Relaxed structures: K2SiH6

In K2SiH6, every Si atom was replaced by Ge or Sn. Each began in the structure of K2SiH6, and the atoms and the lattice relaxed within its symmetry.

K2SiH6 (Fm-3m), relaxed in mBEEF (VASP):
{"group": "Fm-3m", "cell": {"a": 7.932}, "sites": [["H", "24e", 0, 0, 0.2018], ["K", "8c", 0.25, 0.25, 0.25], ["Si", "4a", 0, 0, 0]]}

K2SiH6 (Fm-3m), relaxed in r2SCAN0 (VASP):
{"group": "Fm-3m", "cell": {"a": 7.73}, "sites": [["H", "24e", 0, 0, 0.2064], ["K", "8c", 0.25, 0.25, 0.25], ["Si", "4a", 0, 0, 0]]}

K2GeH6 (Fm-3m), relaxed in PBEsol (GPAW):
{"group": "Fm-3m", "cell": {"a": 7.74}, "sites": [["Ge", "4a", 0, 0, 0], ["H", "24e", 0, 0, 0.2205], ["K", "8c", 0.25, 0.25, 0.25]]}

K2GeH6 (Fm-3m), relaxed in r2SCAN (our DFT code):
{"group": "Fm-3m", "cell": {"a": 7.856}, "sites": [["Ge", "4a", 0, 0, 0], ["H", "24e", 0, 0, 0.2144], ["K", "8c", 0.25, 0.25, 0.25]]}

K2GeH6 (Fm-3m), relaxed in LDA (VASP):
{"group": "Fm-3m", "cell": {"a": 7.574}, "sites": [["Ge", "4a", 0, 0, 0], ["H", "24e", 0, 0, 0.225], ["K", "8c", 0.25, 0.25, 0.25]]}

K2GeH6 (Fm-3m), relaxed in mBEEF (VASP):
{"group": "Fm-3m", "cell": {"a": 8.033}, "sites": [["Ge", "4a", 0, 0, 0], ["H", "24e", 0, 0, 0.2091], ["K", "8c", 0.25, 0.25, 0.25]]}

K2GeH6 (Fm-3m), relaxed in r2SCAN0 (VASP):
{"group": "Fm-3m", "cell": {"a": 7.838}, "sites": [["Ge", "4a", 0, 0, 0], ["H", "24e", 0, 0, 0.214], ["K", "8c", 0.25, 0.25, 0.25]]}

K2SnH6 (Fm-3m), relaxed in PBEsol (GPAW):
{"group": "Fm-3m", "cell": {"a": 8.064}, "sites": [["H", "24e", 0, 0, 0.2329], ["K", "8c", 0.25, 0.25, 0.25], ["Sn", "4a", 0, 0, 0]]}

K2SnH6 (Fm-3m), relaxed in LDA (VASP):
{"group": "Fm-3m", "cell": {"a": 7.886}, "sites": [["H", "24e", 0, 0, 0.2391], ["K", "8c", 0.25, 0.25, 0.25], ["Sn", "4a", 0, 0, 0]]}

K2SnH6 (Fm-3m), relaxed in mBEEF (VASP):
{"group": "Fm-3m", "cell": {"a": 8.385}, "sites": [["H", "24e", 0, 0, 0.223], ["K", "8c", 0.25, 0.25, 0.25], ["Sn", "4a", 0, 0, 0]]}

K2SnH6 (Fm-3m), relaxed in r2SCAN0 (VASP):
{"group": "Fm-3m", "cell": {"a": 8.189}, "sites": [["H", "24e", 0, 0, 0.227], ["K", "8c", 0.25, 0.25, 0.25], ["Sn", "4a", 0, 0, 0]]}

K2GeH6 (Fm-3m), held on the lattice of K2SiH6, relaxed in HSE06 (our DFT code):
{"group": "Fm-3m", "cell": {"a": 7.812}, "sites": [["Ge", "4a", 0, 0, 0], ["H", "24e", 0, 0, 0.2157], ["K", "8c", 0.25, 0.25, 0.25]]}

K2GeH6 (Fm-3m), held on the lattice of K2SiH6, relaxed in PBEsol (GPAW):
{"group": "Fm-3m", "cell": {"a": 7.649}, "sites": [["Ge", "4a", 0, 0, 0], ["H", "24e", 0, 0, 0.2228], ["K", "8c", 0.25, 0.25, 0.25]]}

K2GeH6 (Fm-3m), held on the lattice of K2SiH6, relaxed in r2SCAN (our DFT code):
{"group": "Fm-3m", "cell": {"a": 7.756}, "sites": [["Ge", "4a", 0, 0, 0], ["H", "24e", 0, 0, 0.2167], ["K", "8c", 0.25, 0.25, 0.25]]}

K2GeH6 (Fm-3m), held on the lattice of K2SiH6, relaxed in LDA (VASP):
{"group": "Fm-3m", "cell": {"a": 7.488}, "sites": [["Ge", "4a", 0, 0, 0], ["H", "24e", 0, 0, 0.2272], ["K", "8c", 0.25, 0.25, 0.25]]}

K2GeH6 (Fm-3m), held on the lattice of K2SiH6, relaxed in mBEEF (VASP):
{"group": "Fm-3m", "cell": {"a": 7.932}, "sites": [["Ge", "4a", 0, 0, 0], ["H", "24e", 0, 0, 0.2112], ["K", "8c", 0.25, 0.25, 0.25]]}

K2GeH6 (Fm-3m), held on the lattice of K2SiH6, relaxed in r2SCAN0 (VASP):
{"group": "Fm-3m", "cell": {"a": 7.731}, "sites": [["Ge", "4a", 0, 0, 0], ["H", "24e", 0, 0, 0.2166], ["K", "8c", 0.25, 0.25, 0.25]]}
